Relaxed structures: SnB2TiO6

In SnB2TiO6, one Ti atom in 4 was replaced by V or Ta. All runs used one cell of 40 atoms, in which the atoms and the lattice relaxed.

V substituting for Ti in SnB2TiO6 (R-3), 1 in 4, spin-polarized, relaxed in r2SCAN:
{"group": "R-3", "cell": {"a": 9.766, "c": 16.045}, "sites": [["B", "6c", 0, 0, 0.2636], ["B", "18f", 0.0021, 0.5014, 0.7357], ["O", "18f", 0.0137, 0.2125, 0.5949], ["O", "18f", 0.0142, 0.7108, 0.5955], ["O", "18f", 0.0315, 0.1536, 0.2616], ["O", "18f", 0.0421, 0.8642, 0.0709], ["Sn", "3b", 0, 0, 0.5], ["Sn", "9d", 0, 0.5, 0.5], ["Ti", "9e", 0, 0.5, 0], ["V", "3a", 0, 0, 0]]}

V substituting for Ti in SnB2TiO6 (R-3), 1 in 4, spin-polarized, relaxed in PBEsol:
{"group": "R-3", "cell": {"a": 9.769, "c": 15.909}, "sites": [["B", "6c", 0, 0, 0.2633], ["B", "18f", 0.0014, 0.5008, 0.7357], ["O", "18f", 0.0132, 0.7103, 0.595], ["O", "18f", 0.0132, 0.212, 0.5945], ["O", "18f", 0.0311, 0.1539, 0.2613], ["O", "18f", 0.0435, 0.8658, 0.0706], ["Sn", "3b", 0, 0, 0.5], ["Sn", "9d", 0, 0.5, 0.5], ["Ti", "9e", 0, 0.5, 0], ["V", "3a", 0, 0, 0]]}

Ta substituting for Ti in SnB2TiO6 (R-3), 1 in 4, spin-polarized, relaxed in r2SCAN (doubtful: the cells may differ in a second way, such as a distortion that only some of them made, so their differences needn't come from the stated change):
40
Lattice="-0.0309 5.665 5.5471 -4.96 -2.8529 5.5977 4.9515 -2.8837 5.5732" pbc="T T T"
O -0.367 -1.296 3.975
B -0.051 -0.014 4.404
O 1.266 0.306 4.554
O -1.03 0.908 4.62
Ta -4.889 -2.875 5.641
Ti 2.407 1.325 5.614
O -1.524 -2.17 6.37
O 1.271 -1.88 6.467
B 2.543 -1.561 6.735
B -2.448 -1.266 6.711
O -3.804 -1.623 6.788
O 2.983 -0.254 6.848
O -1.405 2.727 6.816
B -0.039 2.8 6.771
O 0.549 4.061 6.767
O 3.516 -2.57 6.942
O 0.751 1.692 6.865
O -2.129 0.044 7.044
Sn -0.185 0.141 8.26
Sn 2.393 3.992 8.321
Sn -2.264 4.163 8.339
O -1.214 1.75 9.497
O 1.559 2.372 9.605
B -2.441 1.352 9.972
B 2.444 1.381 9.952
O -0.401 -4.216 10.128
O 2.05 0.098 10.097
O 3.782 1.706 10.09
O -3.432 2.319 10.064
B -0.027 -2.871 10.17
O 1.3 -2.579 10.19
O -0.985 -1.918 10.218
O -2.746 0.081 10.291
Ti -0.044 2.803 10.955
Ti 2.428 -1.413 11.151
O 0.079 1.178 11.909
B -0.192 -0.082 12.296
O 0.787 -1.059 12.393
O -1.471 -0.471 12.717
Sn -0.07 -2.741 13.608

Ta substituting for Ti in SnB2TiO6 (R-3), 1 in 4, spin-polarized, relaxed in PBEsol:
40
Lattice="-0.0077 5.6785 5.3632 -4.9437 -2.8507 5.3823 4.9306 -2.852 5.3697" pbc="T T T"
Sn 2.407 -1.431 2.815
O -0.481 -1.348 4.062
B -0.046 -0.041 4.251
O 1.31 0.212 4.252
O -0.955 0.982 4.337
Ti 2.415 1.421 5.381
O -1.527 -2.392 6.428
O 1.148 -1.74 6.424
O 3.422 -2.461 6.548
O -3.784 -1.678 6.52
B -2.417 -1.368 6.514
B 2.467 -1.429 6.491
B -0.039 2.809 6.543
O 0.455 4.121 6.522
O 2.926 -0.137 6.552
O 0.83 1.759 6.561
O -1.399 2.646 6.627
O -2.04 -0.06 6.671
Sn -0.054 0.02 8.054
Sn -2.404 4.21 8.077
O -1.107 1.627 9.463
O 1.582 2.489 9.479
O -0.431 -4.155 9.623
O -0.983 -1.836 9.616
O -2.946 0.085 9.621
B -2.441 1.351 9.593
B 2.451 1.431 9.595
O 3.825 1.71 9.569
O -3.35 2.418 9.608
B -0.028 -2.808 9.658
O 1.307 -2.54 9.688
O 2.029 0.143 9.67
Ti -0.017 2.806 10.722
Ti 2.454 -1.409 10.756
Ta -4.912 2.819 10.752
O 0.363 1.265 11.772
B -0.081 -0.031 11.867
O 0.84 -1.063 11.984
O -1.427 -0.316 11.953
Sn -0.017 -2.776 13.288
